Relaxed structures: amorphous Al0.5Ta0.5O1.71N0.19 on 4H-SiC

The learned potential PET-MAD made the insulator by melting and quenching. DFT then relaxed each cell, the stacks only partly.

A periodic stack with two interfaces, and hydrogen caps where the channel is cut (Al18C120H24N8O72Si120Ta18), relaxed in r2SCAN:
380
Lattice="9.2284 5.328 0 -9.2284 5.328 0 0 0 45.2998" pbc="T T T"
Si -1.514 2.657 0.03
Si 1.549 2.663 0.009
Si 4.611 2.664 0.02
Si -3.093 5.289 0.029
Si 6.194 5.289 0.036
Si -6.151 5.351 0.056
Si 4.63 7.96 0.079
C 0.03 7.096 0.501
C 0.026 1.757 0.617
C -7.676 4.436 0.643
C -4.625 4.423 0.647
C -1.535 4.441 0.639
C 1.559 4.443 0.589
C 4.617 4.448 0.591
C -3.05 7.098 0.551
C -1.508 9.744 0.635
C 3.078 1.79 0.655
C 3.085 7.118 0.657
C 6.174 7.087 0.66
Si 0.006 1.769 2.512
Si 3.071 1.781 2.529
Si -4.619 4.434 2.531
Si -1.537 4.441 2.518
Si 1.544 4.441 2.495
Si 4.611 4.443 2.497
Si -3.065 7.105 2.484
Si 0.006 7.103 2.466
Si 3.075 7.107 2.524
Si 6.157 7.1 2.532
Si -1.531 9.76 2.511
Si 1.539 9.764 2.52
C -1.538 0.888 3.142
C 1.538 0.888 3.142
C -6.152 3.552 3.142
C -3.076 3.552 3.142
C 0 3.552 3.142
C 3.076 3.552 3.142
C 6.152 3.552 3.142
C -4.614 6.216 3.142
C -1.538 6.216 3.142
C 1.538 6.216 3.142
C 4.614 6.216 3.142
C 0 8.88 3.142
Si -1.538 0.888 5.036
Si 1.538 0.888 5.036
Si -6.152 3.552 5.036
Si -3.076 3.552 5.036
Si 0 3.552 5.036
Si 3.076 3.552 5.036
Si 6.152 3.552 5.036
Si -4.614 6.216 5.036
Si -1.538 6.216 5.036
Si 1.538 6.216 5.036
Si 4.614 6.216 5.036
Si 0 8.88 5.036
C -3.076 1.776 5.666
C 0 1.776 5.666
C 3.076 1.776 5.666
C -7.69 4.44 5.666
C -4.614 4.44 5.666
C -1.538 4.44 5.666
C 1.538 4.44 5.666
C 4.614 4.44 5.666
C 7.69 4.44 5.666
C -3.076 7.104 5.666
C 0 7.104 5.666
C 3.076 7.104 5.666
Si -3.076 1.776 7.554
Si 0 1.776 7.554
Si 3.076 1.776 7.554
Si -7.69 4.44 7.554
Si -4.614 4.44 7.554
Si -1.538 4.44 7.554
Si 1.538 4.44 7.554
Si 4.614 4.44 7.554
Si 7.69 4.44 7.554
Si -3.076 7.104 7.554
Si 0 7.104 7.554
Si 3.076 7.104 7.554
C 0 0 8.178
C -4.614 2.664 8.178
C -1.538 2.664 8.178
C 1.538 2.664 8.178
C 4.614 2.664 8.178
C -6.152 5.328 8.178
C -3.076 5.328 8.178
C 0 5.328 8.178
C 3.076 5.328 8.178
C 6.152 5.328 8.178
C -1.538 7.992 8.178
C 1.538 7.992 8.178
Si 0 0 10.071
Si -4.614 2.664 10.071
Si -1.538 2.664 10.071
Si 1.538 2.664 10.071
Si 4.614 2.664 10.071
Si -6.152 5.328 10.071
Si -3.076 5.328 10.071
Si 0 5.328 10.071
Si 3.076 5.328 10.071
Si 6.152 5.328 10.071
Si -1.538 7.992 10.071
Si 1.538 7.992 10.071
C -3.076 1.776 10.702
C 0 1.776 10.702
C 3.076 1.776 10.702
C -7.69 4.44 10.702
C -4.614 4.44 10.702
C -1.538 4.44 10.702
C 1.538 4.44 10.702
C 4.614 4.44 10.702
C 7.69 4.44 10.702
C -3.076 7.104 10.702
C 0 7.104 10.702
C 3.076 7.104 10.702
H -3.076 1.776 11.772
H 0 1.776 11.772
H 3.076 1.776 11.772
H -7.69 4.44 11.772
H -4.614 4.44 11.772
H -1.538 4.44 11.772
H 1.538 4.44 11.772
H 4.614 4.44 11.772
H 7.69 4.44 11.772
H -3.076 7.104 11.772
H 0 7.104 11.772
H 3.076 7.104 11.772
H -3.076 1.776 15.632
H 0 1.776 15.632
H 3.076 1.776 15.632
H -7.69 4.44 15.632
H -4.614 4.44 15.632
H -1.538 4.44 15.632
H 1.538 4.44 15.632
H 4.614 4.44 15.632
H 7.69 4.44 15.632
H -3.076 7.104 15.632
H 0 7.104 15.632
H 3.076 7.104 15.632
C -3.076 1.776 16.702
C 0 1.776 16.702
C 3.076 1.776 16.702
C -7.69 4.44 16.702
C -4.614 4.44 16.702
C -1.538 4.44 16.702
C 1.538 4.44 16.702
C 4.614 4.44 16.702
C 7.69 4.44 16.702
C -3.076 7.104 16.702
C 0 7.104 16.702
C 3.076 7.104 16.702
Si 0 0 17.333
Si -4.614 2.664 17.333
Si -1.538 2.664 17.333
Si 1.538 2.664 17.333
Si 4.614 2.664 17.333
Si -6.152 5.328 17.333
Si -3.076 5.328 17.333
Si 0 5.328 17.333
Si 3.076 5.328 17.333
Si 6.152 5.328 17.333
Si -1.538 7.992 17.333
Si 1.538 7.992 17.333
C 0 0 19.227
C -4.614 2.664 19.227
C -1.538 2.664 19.227
C 1.538 2.664 19.227
C 4.614 2.664 19.227
C -6.152 5.328 19.227
C -3.076 5.328 19.227
C 0 5.328 19.227
C 3.076 5.328 19.227
C 6.152 5.328 19.227
C -1.538 7.992 19.227
C 1.538 7.992 19.227
Si -3.076 1.776 19.85
Si 0 1.776 19.85
Si 3.076 1.776 19.85
Si -7.69 4.44 19.85
Si -4.614 4.44 19.85
Si -1.538 4.44 19.85
Si 1.538 4.44 19.85
Si 4.614 4.44 19.85
Si 7.69 4.44 19.85
Si -3.076 7.104 19.85
Si 0 7.104 19.85
Si 3.076 7.104 19.85
C -3.076 1.776 21.738
C 0 1.776 21.738
C 3.076 1.776 21.738
C -7.69 4.44 21.738
C -4.614 4.44 21.738
C -1.538 4.44 21.738
C 1.538 4.44 21.738
C 4.614 4.44 21.738
C 7.69 4.44 21.738
C -3.076 7.104 21.738
C 0 7.104 21.738
C 3.076 7.104 21.738
Si -1.538 0.888 22.369
Si 1.538 0.888 22.369
Si -6.152 3.552 22.369
Si -3.076 3.552 22.369
Si 0 3.552 22.369
Si 3.076 3.552 22.369
Si 6.152 3.552 22.369
Si -4.614 6.216 22.369
Si -1.538 6.216 22.369
Si 1.538 6.216 22.369
Si 4.614 6.216 22.369
Si 0 8.88 22.369
C -1.538 0.888 24.262
C 1.538 0.888 24.262
C -6.152 3.552 24.262
C -3.076 3.552 24.262
C 0 3.552 24.262
C 3.076 3.552 24.262
C 6.152 3.552 24.262
C -4.614 6.216 24.262
C -1.538 6.216 24.262
C 1.538 6.216 24.262
C 4.614 6.216 24.262
C 0 8.88 24.262
Si -0.014 1.776 24.899
Si 3.075 1.778 24.887
Si -4.611 4.437 24.89
Si -1.543 4.437 24.902
Si 1.537 4.427 24.887
Si 4.609 4.445 24.897
Si 7.682 4.448 24.894
Si -3.083 7.103 24.914
Si -0.005 7.101 24.878
Si 3.075 7.111 24.906
Si 6.146 7.102 24.909
Si 1.535 9.767 24.873
C -0.053 1.772 26.804
C 3.058 1.772 26.775
C -4.618 4.438 26.766
C -1.555 4.438 26.791
C 1.518 4.405 26.783
C 4.577 4.46 26.784
C 7.652 4.457 26.798
C -3.11 7.114 26.837
C -0.028 7.097 26.755
C 3.044 7.128 26.82
C 6.119 7.099 26.795
C 1.517 9.774 26.754
Si -6.145 5.313 27.308
Si -0.013 5.316 27.348
Si 1.498 2.611 27.405
Si 4.569 2.689 27.448
Si 6.098 5.343 27.44
Si 9.201 5.324 27.38
Si 3.018 5.35 27.388
Si -1.561 8 27.373
Si 1.49 8.003 27.385
Si -4.631 2.677 27.471
Si -1.594 2.663 27.471
Si -3.089 5.33 27.455
O -6.183 5.315 28.991
O 0.153 5.299 28.989
O 2.949 5.349 29.034
O -1.419 8.129 29.004
O 1.291 8.088 29.018
O 1.435 2.331 29.055
O -1.768 2.687 29.1
O -4.513 2.784 29.088
O 4.445 2.846 29.061
O -3.078 5.203 29.068
O 5.919 5.287 29.114
O 0.075 10.574 29.058
Al -3.127 3.619 29.798
Al 4.152 4.359 29.862
Ta -7.429 6.058 30.102
Ta -0.086 8.688 30.236
Ta 0.928 5.033 30.663
Al 6.505 5.555 30.795
O 2.475 3.918 30.998
O 1.196 9.858 31.103
O 0.12 6.937 31.209
O -0.36 3.956 31.3
O -1.573 9.599 31.262
N 4.873 4.985 31.475
O -3.093 3.599 31.597
O -6.5 6.625 31.603
O -1.868 1.251 32.065
Al -1.437 2.99 32.495
O 1.855 5.799 32.457
Ta 3.491 4.548 32.639
Al 7.81 4.912 33.032
Al -3.922 3.915 33.119
O -0.11 8.861 33.146
Al -5.883 6.569 33.212
Ta 0.467 7.144 33.22
O 3.837 2.88 33.629
O -4.604 5.443 33.632
O -0.102 3.582 33.699
O -5.243 3.059 33.978
O -2.462 3.629 34.043
O -0.489 0.636 34.151
O 6.611 4.052 34.174
N -1.017 6.503 34.219
N 4.027 5.367 34.312
O -6.923 5.721 34.4
O 1.685 7.327 34.711
Ta -1.002 4.66 34.933
Al 3.438 6.959 34.85
Al -5.622 4.547 35.021
Al -1.68 8.222 35.151
Ta 4.691 3.917 35.492
Ta -8.59 5.467 35.489
N -0.255 9.133 35.911
O 0.496 4.52 36.148
O -3.142 7.818 36.164
O -6.932 4.206 36.319
O -4.473 4.204 36.319
O 3.106 3.307 36.395
Al 1.222 8.09 36.367
O 0.654 1.704 36.603
O -1.833 5.507 36.614
O 3.345 6.919 36.578
O 5.062 5.083 36.864
Ta 1.486 3.145 37.544
O 0.821 6.972 37.548
Al -0.235 5.666 37.565
O -5.031 6.359 37.684
Ta -3.18 6.643 37.918
Ta -5.249 4.381 38.02
Ta 3.966 6.126 38.184
O -0.021 4.093 38.458
O 2.65 4.835 38.727
O 4.114 7.91 38.773
O -2.117 2.491 38.915
O -1.39 6.136 38.94
O 1.64 2.048 39.015
O -6.947 4.745 38.998
N -3.554 4.807 38.96
O 8.592 5.457 39.106
O -3.263 8.047 39.076
O 5.462 5.475 39.37
Ta -1.792 4.305 39.497
Ta -8.222 5.679 39.986
Ta 7.171 6.391 40.144
Al 5.534 3.902 40.311
Al 2.512 4.757 40.64
N 3.869 3.511 41.018
O -0.503 1.703 41.144
O 0.933 4.113 41.101
O 2.897 6.372 41.071
O 6.99 4.542 41.205
O -3.237 1.951 41.414
O -1.973 4.301 41.366
O 0.535 9.593 41.38
N -4.307 6.157 41.458
O -7.134 6.217 41.556
O -5.727 3.691 41.864
Ta -3.948 4.478 42.064
Ta -5.614 7.33 42.135
Al -0.989 9.51 42.492
Ta -0.036 3.41 42.575
Al -7.321 4.551 42.623
Al 3.115 7.179 42.602
Al 6.254 6.974 43.096
O -1.436 8.177 43.545
N -1.522 2.599 43.617
O 1.451 2.702 43.605
O -0.056 4.987 43.632
O 3.037 5.672 43.644
O 1.855 8.194 43.589
O 0.133 10.44 43.64
O 4.478 2.624 43.704
O -3.263 5.047 43.71
O 6.352 5.359 43.703
O -6.213 5.466 43.73
O 4.73 7.772 43.69
Si 3.084 5.381 45.228
Si -1.507 8.009 45.165
Si 0.002 5.29 45.267
Si 1.598 8.016 45.252
Si 0.024 10.625 45.291

A periodic stack with two interfaces, and hydrogen caps where the channel is cut (Al18C120H24N8O72Si120Ta18), relaxed in r2SCAN:
380
Lattice="9.2284 5.328 0 -9.2284 5.328 0 0 0 45.2274" pbc="T T T"
Si 0.021 0.061 0.023
Si -1.538 2.65 0.034
Si -4.587 2.684 0.027
Si 1.501 2.687 0.006
Si 4.63 2.703 0.014
Si -3.111 5.349 0
Si 3.059 5.333 0.055
Si 0.001 5.353 0.05
Si 6.128 5.363 0.071
C 3.068 1.789 0.543
C 7.695 4.45 0.543
C -7.701 4.448 0.619
C -1.548 4.445 0.585
C -4.636 4.453 0.625
C -3.077 7.125 0.623
C -0.014 7.113 0.646
C 3.068 7.124 0.571
C -3.068 1.792 0.683
C -0.004 1.801 0.673
C 1.529 4.447 0.657
C 4.602 4.465 0.671
Si -3.074 1.78 2.543
Si 0.001 1.78 2.539
Si 3.074 1.774 2.486
Si -4.623 4.443 2.508
Si -1.54 4.439 2.504
Si 1.537 4.438 2.534
Si 4.611 4.444 2.539
Si -3.073 7.108 2.509
Si -0.003 7.108 2.518
Si 3.073 7.11 2.497
Si -1.534 9.764 2.494
Si 1.538 9.766 2.502
C -1.538 0.888 3.142
C 1.538 0.888 3.142
C -6.152 3.552 3.142
C -3.076 3.552 3.142
C 0 3.552 3.142
C 3.076 3.552 3.142
C 6.152 3.552 3.142
C -4.614 6.216 3.142
C -1.538 6.216 3.142
C 1.538 6.216 3.142
C 4.614 6.216 3.142
C 0 8.88 3.142
Si -1.538 0.888 5.036
Si 1.538 0.888 5.036
Si -6.152 3.552 5.036
Si -3.076 3.552 5.036
Si 0 3.552 5.036
Si 3.076 3.552 5.036
Si 6.152 3.552 5.036
Si -4.614 6.216 5.036
Si -1.538 6.216 5.036
Si 1.538 6.216 5.036
Si 4.614 6.216 5.036
Si 0 8.88 5.036
C -3.076 1.776 5.666
C 0 1.776 5.666
C 3.076 1.776 5.666
C -7.69 4.44 5.666
C -4.614 4.44 5.666
C -1.538 4.44 5.666
C 1.538 4.44 5.666
C 4.614 4.44 5.666
C 7.69 4.44 5.666
C -3.076 7.104 5.666
C 0 7.104 5.666
C 3.076 7.104 5.666
Si -3.076 1.776 7.554
Si 0 1.776 7.554
Si 3.076 1.776 7.554
Si -7.69 4.44 7.554
Si -4.614 4.44 7.554
Si -1.538 4.44 7.554
Si 1.538 4.44 7.554
Si 4.614 4.44 7.554
Si 7.69 4.44 7.554
Si -3.076 7.104 7.554
Si 0 7.104 7.554
Si 3.076 7.104 7.554
C 0 0 8.178
C -4.614 2.664 8.178
C -1.538 2.664 8.178
C 1.538 2.664 8.178
C 4.614 2.664 8.178
C -6.152 5.328 8.178
C -3.076 5.328 8.178
C 0 5.328 8.178
C 3.076 5.328 8.178
C 6.152 5.328 8.178
C -1.538 7.992 8.178
C 1.538 7.992 8.178
Si 0 0 10.071
Si -4.614 2.664 10.071
Si -1.538 2.664 10.071
Si 1.538 2.664 10.071
Si 4.614 2.664 10.071
Si -6.152 5.328 10.071
Si -3.076 5.328 10.071
Si 0 5.328 10.071
Si 3.076 5.328 10.071
Si 6.152 5.328 10.071
Si -1.538 7.992 10.071
Si 1.538 7.992 10.071
C -3.076 1.776 10.702
C 0 1.776 10.702
C 3.076 1.776 10.702
C -7.69 4.44 10.702
C -4.614 4.44 10.702
C -1.538 4.44 10.702
C 1.538 4.44 10.702
C 4.614 4.44 10.702
C 7.69 4.44 10.702
C -3.076 7.104 10.702
C 0 7.104 10.702
C 3.076 7.104 10.702
H -3.076 1.776 11.772
H 0 1.776 11.772
H 3.076 1.776 11.772
H -7.69 4.44 11.772
H -4.614 4.44 11.772
H -1.538 4.44 11.772
H 1.538 4.44 11.772
H 4.614 4.44 11.772
H 7.69 4.44 11.772
H -3.076 7.104 11.772
H 0 7.104 11.772
H 3.076 7.104 11.772
H -3.076 1.776 15.632
H 0 1.776 15.632
H 3.076 1.776 15.632
H -7.69 4.44 15.632
H -4.614 4.44 15.632
H -1.538 4.44 15.632
H 1.538 4.44 15.632
H 4.614 4.44 15.632
H 7.69 4.44 15.632
H -3.076 7.104 15.632
H 0 7.104 15.632
H 3.076 7.104 15.632
C -3.076 1.776 16.702
C 0 1.776 16.702
C 3.076 1.776 16.702
C -7.69 4.44 16.702
C -4.614 4.44 16.702
C -1.538 4.44 16.702
C 1.538 4.44 16.702
C 4.614 4.44 16.702
C 7.69 4.44 16.702
C -3.076 7.104 16.702
C 0 7.104 16.702
C 3.076 7.104 16.702
Si 0 0 17.333
Si -4.614 2.664 17.333
Si -1.538 2.664 17.333
Si 1.538 2.664 17.333
Si 4.614 2.664 17.333
Si -6.152 5.328 17.333
Si -3.076 5.328 17.333
Si 0 5.328 17.333
Si 3.076 5.328 17.333
Si 6.152 5.328 17.333
Si -1.538 7.992 17.333
Si 1.538 7.992 17.333
C 0 0 19.227
C -4.614 2.664 19.227
C -1.538 2.664 19.227
C 1.538 2.664 19.227
C 4.614 2.664 19.227
C -6.152 5.328 19.227
C -3.076 5.328 19.227
C 0 5.328 19.227
C 3.076 5.328 19.227
C 6.152 5.328 19.227
C -1.538 7.992 19.227
C 1.538 7.992 19.227
Si -3.076 1.776 19.85
Si 0 1.776 19.85
Si 3.076 1.776 19.85
Si -7.69 4.44 19.85
Si -4.614 4.44 19.85
Si -1.538 4.44 19.85
Si 1.538 4.44 19.85
Si 4.614 4.44 19.85
Si 7.69 4.44 19.85
Si -3.076 7.104 19.85
Si 0 7.104 19.85
Si 3.076 7.104 19.85
C -3.076 1.776 21.738
C 0 1.776 21.738
C 3.076 1.776 21.738
C -7.69 4.44 21.738
C -4.614 4.44 21.738
C -1.538 4.44 21.738
C 1.538 4.44 21.738
C 4.614 4.44 21.738
C 7.69 4.44 21.738
C -3.076 7.104 21.738
C 0 7.104 21.738
C 3.076 7.104 21.738
Si -1.538 0.888 22.369
Si 1.538 0.888 22.369
Si -6.152 3.552 22.369
Si -3.076 3.552 22.369
Si 0 3.552 22.369
Si 3.076 3.552 22.369
Si 6.152 3.552 22.369
Si -4.614 6.216 22.369
Si -1.538 6.216 22.369
Si 1.538 6.216 22.369
Si 4.614 6.216 22.369
Si 0 8.88 22.369
C -1.538 0.888 24.262
C 1.538 0.888 24.262
C -6.152 3.552 24.262
C -3.076 3.552 24.262
C 0 3.552 24.262
C 3.076 3.552 24.262
C 6.152 3.552 24.262
C -4.614 6.216 24.262
C -1.538 6.216 24.262
C 1.538 6.216 24.262
C 4.614 6.216 24.262
C 0 8.88 24.262
Si -3.074 1.774 24.856
Si 0.005 1.779 24.903
Si 3.073 1.776 24.904
Si -4.619 4.431 24.867
Si -1.53 4.439 24.913
Si 1.539 4.437 24.892
Si 4.616 4.421 24.866
Si -3.074 7.102 24.898
Si 0.005 7.106 24.928
Si 3.069 7.094 24.896
Si -1.527 9.761 24.905
Si 1.533 9.769 24.898
C -4.629 4.401 26.723
C 4.637 4.377 26.741
C 6.153 7.082 26.715
C 0.009 1.784 26.794
C -7.699 4.446 26.782
C -1.518 4.431 26.834
C 1.556 4.426 26.761
C -6.159 7.091 26.815
C -3.067 7.079 26.78
C 0.019 7.11 26.847
C 3.072 7.059 26.803
C -1.512 9.749 26.807
Si 6.162 5.297 27.284
Si 4.612 7.959 27.329
Si -1.546 2.633 27.369
Si -6.151 5.299 27.357
Si -3.098 5.288 27.376
Si 3.117 5.255 27.361
Si -4.602 7.928 27.406
Si 0.007 0.027 27.462
Si 1.532 2.674 27.476
Si 0.047 5.33 27.464
Si -1.537 7.966 27.48
Si 1.568 8.018 27.453
O 5.984 5.307 28.925
O -1.757 2.457 29.01
O 3.243 4.936 29.017
O -6.043 5.315 29.016
O -3.316 5.258 28.957
O 4.668 7.863 28.979
O 0.037 0.184 29.063
O 1.528 2.853 29.105
O 0.291 5.318 29.076
O -4.586 7.887 29.14
O -1.615 7.945 29.085
O 1.782 8.257 29.067
Al 1.653 4.488 29.789
Al 4.88 4.272 29.896
Al -4.506 6.048 29.977
Ta 6.063 7.132 30.089
Ta -6.696 3.985 30.528
Al -0.048 0.624 30.736
Al -2.015 7.616 30.733
O 4.693 5.728 31.037
O 7.42 6.007 31.146
O 6.07 3.624 31.177
O -3.086 6.276 31.168
O -3.264 3.136 31.305
O -5.375 5.161 31.29
O 1.049 9.997 31.343
N 1.965 5.188 31.525
O 3.067 7.806 31.573
O -0.576 7.174 31.653
O 0.398 1.99 31.795
Al -2.701 4.692 31.839
O -0.978 4.423 32.13
Al 6.459 4.995 32.248
Ta 0.398 5.801 32.438
Ta 3.418 6.249 32.616
O 5.328 5.942 33.298
Ta -0.182 2.727 33.39
O -3.385 4.607 33.441
O 7.598 4.448 33.465
N 1.517 6.849 33.699
O -4.627 7.565 33.807
O -1.922 2.362 33.858
O 0.58 4.398 34.023
O 3.931 7.809 34.011
Ta -4.557 5.748 34.276
Al 5.656 7.37 34.331
O 3.162 4.841 34.409
O 0.666 1.643 34.659
Ta 2.209 8.204 34.911
Al 4.293 3.534 34.962
N -6.213 5.028 35.086
Al 1.607 5.371 35.331
Ta -1.63 9.371 35.27
O 0.595 9.353 35.329
Al -7.922 5.643 35.544
O -1.721 7.532 35.469
N 5.736 4.426 35.69
N -3.675 5.626 35.974
Al -1.796 5.859 35.995
O -3.604 2.098 36.098
O -0.028 5.726 36.121
O 2.34 7.001 36.221
O 3.776 2.42 36.379
O 7.833 5.454 36.607
O -1.683 4.146 36.788
O 1.713 4.148 36.838
Al -5.48 5.869 36.777
Ta 5.947 5.631 37.309
O -7.398 6.06 37.256
Al 0.045 4.422 37.386
Ta -3.435 3.579 37.538
Al 3.204 3.588 37.567
O -5.071 4.477 37.837
O 4.272 4.907 37.868
O -3.337 1.967 38.486
O -0.065 2.836 38.659
Ta 0.988 1.332 38.913
O 2.961 2.362 38.92
O 6.703 4.625 38.858
O -0.052 5.351 38.931
O -2.609 4.432 39.122
O -0.075 10.552 39.162
Ta -1.084 4.517 40.154
Ta -1.44 9.754 40.338
O -1.027 7.95 40.382
Ta 3.255 1.978 40.762
N 1.532 1.242 40.931
O -4.526 6.204 41.166
O 6.154 3.877 41.381
O -1.589 5.82 41.438
O 1.094 6.072 41.377
O -1.49 0.977 41.499
O 0.034 3.46 41.492
O -2.959 3.614 41.476
N 3.091 3.765 41.462
O 4.811 6.219 41.509
O 0.33 9.35 41.578
Al -3.247 5.336 41.969
Ta -0.124 7.473 42.167
Ta -3.121 1.958 42.323
Ta 4.754 4.444 42.375
Ta 1.475 4.559 42.383
Al -0.062 1.794 42.47
Al -7.769 4.504 42.85
O -6.308 5.223 43.522
O -1.455 7.823 43.521
N 1.302 8.093 43.458
O 0.231 0.302 43.6
O -1.497 2.409 43.605
O -4.326 2.651 43.639
O 1.247 2.804 43.573
O 4.725 2.959 43.628
O 2.99 5.183 43.612
O -3.21 5.401 43.647
O 0.177 5.433 43.635
O 5.965 5.49 43.654
Si -6.165 5.317 45.153
Si -1.535 7.966 45.176
Si 1.495 7.995 45.159
